Relaxed structures from a DFT study of an 8-layer stack of H-MoTe2 in AbA BcB CaC AbA BcB CaC AbA BcB stacking; sites lettered from the bottom, anions in capitals

They can include metastable forms, forms that only their symmetry keeps from distorting, and reference structures, such as a clean host or a free molecule. Many lattices were held, and may come from another functional.

A free-standing sheet (8 Mo and 16 Te atoms), relaxed in r2SCAN+rVV10:
24
Lattice="3.0624 -1.7681 0 3.0624 1.7681 0 0 0 66" pbc="T T F"
Te 0 0 6.136
Mo 2.042 0 7.932
Te 0 0 9.733
Te 2.042 0 13.305
Mo 4.083 0 15.101
Te 2.042 0 16.902
Te 4.083 0 20.465
Mo 0 0 22.262
Te 4.083 0 24.062
Te 0 0 27.622
Mo 2.042 0 29.419
Te 0 0 31.219
Te 2.042 0 34.78
Mo 4.083 0 36.576
Te 2.042 0 38.377
Te 4.083 0 41.938
Mo 0 0 43.735
Te 4.083 0 45.535
Te 0 0 49.1
Mo 2.042 0 50.897
Te 0 0 52.697
Te 2.042 0 56.272
Mo 4.083 0 58.07
Te 2.042 0 59.868

A free-standing sheet (8 Mo and 16 Te atoms), relaxed in rev-vdW-DF2:
24
Lattice="3.0509 -1.7614 0 3.0509 1.7614 0 0 0 66" pbc="T T F"
Te 0 0 6.393
Mo 2.034 0 8.208
Te 0 0 10.027
Te 2.034 0 13.47
Mo 4.068 0 15.285
Te 2.034 0 17.105
Te 4.068 0 20.554
Mo 0 0 22.369
Te 4.068 0 24.189
Te 0 0 27.64
Mo 2.034 0 29.455
Te 0 0 31.275
Te 2.034 0 34.726
Mo 4.068 0 36.542
Te 2.034 0 38.362
Te 4.068 0 41.812
Mo 0 0 43.627
Te 4.068 0 45.448
Te 0 0 48.896
Mo 2.034 0 50.711
Te 0 0 52.532
Te 2.034 0 55.975
Mo 4.068 0 57.792
Te 2.034 0 59.608

A free-standing sheet (8 Mo and 16 Te atoms), relaxed in optB86b-vdW:
24
Lattice="3.047 -1.7592 0 3.047 1.7592 0 0 0 66" pbc="T T F"
Te 0 0 6.364
Mo 2.031 0 8.179
Te 0 0 10
Te 2.031 0 13.449
Mo 4.063 0 15.266
Te 2.031 0 17.087
Te 4.063 0 20.541
Mo 0 0 22.357
Te 4.063 0 24.178
Te 0 0 27.635
Mo 2.031 0 29.451
Te 0 0 31.272
Te 2.031 0 34.729
Mo 4.063 0 36.546
Te 2.031 0 38.367
Te 4.063 0 41.823
Mo 0 0 43.639
Te 4.063 0 45.46
Te 0 0 48.914
Mo 2.031 0 50.731
Te 0 0 52.552
Te 2.031 0 56.002
Mo 4.063 0 57.82
Te 2.031 0 59.637

A free-standing sheet (8 Mo and 16 Te atoms), relaxed in LDA:
24
Lattice="3.0005 -1.7324 0 3.0005 1.7324 0 0 0 66" pbc="T T F"
Te 0 0 6.909
Mo 2 0 8.708
Te 0 0 10.514
Te 2 0 13.845
Mo 4.001 0 15.646
Te 2 0 17.451
Te 4.001 0 20.787
Mo 0 0 22.587
Te 4.001 0 24.393
Te 0 0 27.728
Mo 2 0 29.528
Te 0 0 31.333
Te 2 0 34.668
Mo 4.001 0 36.468
Te 2 0 38.274
Te 4.001 0 41.609
Mo 0 0 43.409
Te 4.001 0 45.214
Te 0 0 48.55
Mo 2 0 50.35
Te 0 0 52.156
Te 2 0 55.489
Mo 4.001 0 57.291
Te 2 0 59.093
